Relaxed structures: R-3m Al4C3(0001) on P-3m1 La2O3(0001)

4 cells of Al4C3(0001) on 3 of La2O3(0001), with [11-20] along [1-100]; the film is strained by +2.0% and +2.0% in the plane and −0.4% along its normal. The learned potential PET-MAD placed the film on the substrate, for up to three pairs of terminations. DFT then relaxed up to 6 Å on each side of the interface, with the rest of the substrate held and the rest of the film rigid, and the same atoms of each slab alone.

The interface (48 Al, 36 C, 18 La and 27 O atoms), relaxed in r2SCAN+rVV10:
129
Lattice="0 6.7967 0 -5.8861 -3.3984 0 0 0 56" pbc="T T F"
O -3.925 2.262 7.241
O -0.001 2.262 7.241
O -1.963 5.66 7.241
La -1.965 1.127 7.869
La -3.927 4.525 7.869
La -0.003 4.525 7.869
O -5.883 -3.392 9.404
O -3.922 0.007 9.404
O -1.959 3.405 9.404
La -1.965 -1.135 10.898
La -3.927 2.263 10.898
La -0.003 2.263 10.898
O -3.922 -2.265 11.571
O -5.884 1.134 11.571
O -1.96 1.134 11.571
O -1.962 -1.133 13.337
O -3.924 2.266 13.337
O 0 2.266 13.337
La -3.924 -2.266 13.995
La -1.962 1.133 13.995
La 0 4.531 13.995
O -3.924 0 15.486
O 0 0 15.486
O -1.962 3.398 15.486
La -1.962 -1.133 16.976
La -3.924 2.266 16.976
La 0 2.266 16.976
O -3.924 -2.266 17.634
O -1.962 1.133 17.634
O 0 4.531 17.634
O -2.004 -1.06 19.445
O -0.024 2.265 19.399
O -3.865 2.198 19.474
La -1.88 1.154 20.138
La -3.959 4.497 20.072
La -0.061 4.544 20.08
O -5.663 3.252 21.454
O -2.025 3.732 21.594
O -4.394 -0.19 21.875
O -1.966 1.157 22.774
La -4.057 2.225 22.935
La -2.172 -1.157 23.07
La -0.073 2.337 23.352
O -3.958 4.298 23.921
O -0.215 4.831 23.936
Al -3.659 3.851 25.743
Al -0.474 5.227 25.769
Al -3.524 0.251 26.146
C -2.668 2.046 26.148
C -5.568 -3.189 26.248
C -2.467 -1.4 26.156
C -5.478 0.106 26.285
Al -0.69 1.873 26.34
Al -2.704 2.047 28.121
Al -2.488 5.319 28.086
Al -5.518 0.243 28.192
Al -5.51 3.557 28.152
C -3.561 0.267 29.126
C -0.661 1.946 29.102
C -3.569 3.661 29.152
C -0.613 5.32 29.166
Al -4.523 -1.465 30.105
Al -1.629 0.282 30.106
Al -4.556 1.929 30.141
Al -1.608 3.638 30.127
C -4.553 -1.451 32.032
C -1.609 0.248 32.032
C -4.553 1.947 32.032
C -1.609 3.647 32.032
Al -3.571 0.248 32.36
Al -0.628 1.947 32.36
Al -3.571 3.646 32.36
Al -0.628 5.345 32.36
Al -4.552 -1.453 34.172
Al -1.609 0.246 34.172
Al -4.552 1.946 34.172
Al -1.609 3.645 34.172
C -3.571 0.246 34.499
C -0.628 1.945 34.499
C -3.571 3.644 34.499
C -0.628 5.344 34.499
Al -3.572 0.247 36.413
Al -0.629 1.947 36.413
Al -3.572 3.646 36.413
Al -0.629 5.345 36.413
C -4.552 -1.452 37.398
C -1.609 0.247 37.398
C -4.552 1.946 37.398
C -1.609 3.646 37.398
Al -5.532 -3.151 38.384
Al -2.589 -1.452 38.384
Al -5.532 0.247 38.384
Al -2.589 1.946 38.384
C -5.534 -3.15 40.298
C -2.591 -1.451 40.298
C -5.534 0.248 40.298
C -2.591 1.947 40.298
Al -4.552 -1.451 40.626
Al -1.609 0.248 40.626
Al -4.552 1.947 40.626
Al -1.609 3.646 40.626
Al -5.533 -3.152 42.438
Al -2.59 -1.453 42.438
Al -5.533 0.246 42.438
Al -2.59 1.946 42.438
C -4.553 -1.453 42.764
C -1.609 0.246 42.764
C -4.553 1.945 42.764
C -1.609 3.644 42.764
Al -4.553 -1.456 44.674
Al -1.609 0.243 44.674
Al -4.553 1.942 44.674
Al -1.609 3.641 44.674
C -5.533 -3.154 45.65
C -2.59 -1.454 45.65
C -5.533 0.245 45.65
C -2.59 1.944 45.65
Al -3.569 0.244 46.643
Al -0.626 1.944 46.643
Al -3.569 3.643 46.643
Al -0.626 5.342 46.643
C -3.574 0.245 48.585
C -0.631 1.944 48.585
C -3.574 3.644 48.585
C -0.631 5.343 48.585
Al -5.536 -3.153 48.794
Al -2.593 -1.454 48.794
Al -5.536 0.245 48.794
Al -2.593 1.945 48.794

The strained slab of R-3m Al4C3(0001) alone (48 Al and 36 C atoms), relaxed in r2SCAN+rVV10:
84
Lattice="0 6.7967 0 -5.8861 -3.3984 0 0 0 35.84" pbc="T T F"
Al -3.569 0.252 6.526
Al -0.626 1.951 6.526
Al -3.569 3.65 6.526
Al -0.626 5.349 6.526
C -5.531 -3.147 6.726
C -2.588 -1.447 6.725
C -5.531 0.252 6.725
C -2.588 1.951 6.725
Al -5.531 -3.146 8.663
Al -2.588 -1.447 8.663
Al -5.531 0.252 8.663
Al -2.588 1.952 8.663
C -3.57 0.253 9.659
C -0.626 1.952 9.659
C -3.57 3.651 9.659
C -0.627 5.35 9.659
Al -4.551 -1.446 10.644
Al -1.608 0.253 10.644
Al -4.551 1.952 10.644
Al -1.608 3.652 10.644
C -4.551 -1.444 12.556
C -1.608 0.255 12.556
C -4.551 1.954 12.556
C -1.608 3.654 12.556
Al -3.57 0.255 12.884
Al -0.627 1.954 12.884
Al -3.57 3.653 12.884
Al -0.627 5.352 12.884
Al -4.551 -1.446 14.696
Al -1.608 0.253 14.696
Al -4.551 1.953 14.696
Al -1.608 3.652 14.696
C -3.57 0.253 15.023
C -0.627 1.952 15.023
C -3.57 3.651 15.023
C -0.627 5.351 15.023
Al -3.571 0.254 16.937
Al -0.628 1.954 16.937
Al -3.571 3.653 16.937
Al -0.628 5.352 16.937
C -4.551 -1.445 17.922
C -1.608 0.254 17.922
C -4.551 1.953 17.922
C -1.608 3.653 17.922
Al -5.531 -3.144 18.908
Al -2.588 -1.445 18.908
Al -5.531 0.254 18.908
Al -2.588 1.953 18.908
C -5.532 -3.143 20.821
C -2.589 -1.444 20.821
C -5.532 0.255 20.821
C -2.589 1.954 20.821
Al -4.551 -1.444 21.149
Al -1.608 0.255 21.149
Al -4.551 1.954 21.149
Al -1.608 3.653 21.149
Al -5.532 -3.145 22.961
Al -2.589 -1.446 22.961
Al -5.532 0.253 22.961
Al -2.589 1.953 22.961
C -4.551 -1.446 23.288
C -1.608 0.253 23.288
C -4.551 1.952 23.288
C -1.608 3.651 23.288
Al -4.551 -1.449 25.198
Al -1.608 0.25 25.198
Al -4.551 1.949 25.198
Al -1.608 3.648 25.198
C -5.532 -3.147 26.174
C -2.589 -1.447 26.174
C -5.532 0.252 26.174
C -2.589 1.951 26.174
Al -3.568 0.251 27.167
Al -0.625 1.951 27.167
Al -3.568 3.65 27.167
Al -0.625 5.349 27.167
C -3.573 0.252 29.109
C -0.63 1.951 29.109
C -3.573 3.651 29.109
C -0.63 5.35 29.109
Al -5.535 -3.146 29.318
Al -2.592 -1.447 29.318
Al -5.535 0.252 29.318
Al -2.592 1.952 29.318
